Relaxed structures: Im-3m Na(110) on P42/mnm CrO2(110)

9 cells of Na(110) on 6 of CrO2(110), with [1-11] along [1-13]; the film is strained by −0.7% and −1.5% in the plane and +1.2% along its normal. The learned potential PET-MAD placed the film on the substrate, for up to three pairs of terminations. DFT then relaxed up to 6 Å on each side of the interface, with the rest of the substrate held and the rest of the film rigid, and the same atoms of each slab alone.

The strained slab of Im-3m Na(110) alone (Na36), relaxed in r2SCAN+rVV10:
36
Lattice="8.7424 6.2314 0 -8.7424 6.2314 0 0 0 22.4" pbc="T T F"
Na 1.44 3.005 6.712
Na -2.445 4.39 6.712
Na 4.354 5.082 6.712
Na -6.331 5.775 6.712
Na 0.469 6.467 6.712
Na 7.269 7.159 6.712
Na -3.417 7.852 6.712
Na 3.383 8.544 6.712
Na -0.502 9.929 6.712
Na -0.502 3.698 9.706
Na -4.388 5.082 9.706
Na 2.412 5.775 9.706
Na -8.273 6.467 9.706
Na -1.474 7.159 9.706
Na 5.326 7.852 9.706
Na -5.359 8.544 9.706
Na 1.44 9.236 9.706
Na -2.445 10.621 9.706
Na 1.441 3 12.697
Na -2.444 4.385 12.697
Na 4.356 5.077 12.697
Na -6.33 5.769 12.697
Na 0.47 6.462 12.697
Na 7.27 7.154 12.697
Na -3.416 7.846 12.697
Na 3.384 8.539 12.697
Na -0.501 9.924 12.697
Na -0.501 3.696 15.688
Na -4.387 5.081 15.688
Na 2.413 5.773 15.688
Na -8.272 6.466 15.688
Na -1.473 7.158 15.688
Na 5.327 7.85 15.688
Na -5.358 8.543 15.688
Na 1.442 9.235 15.688
Na -2.444 10.62 15.688
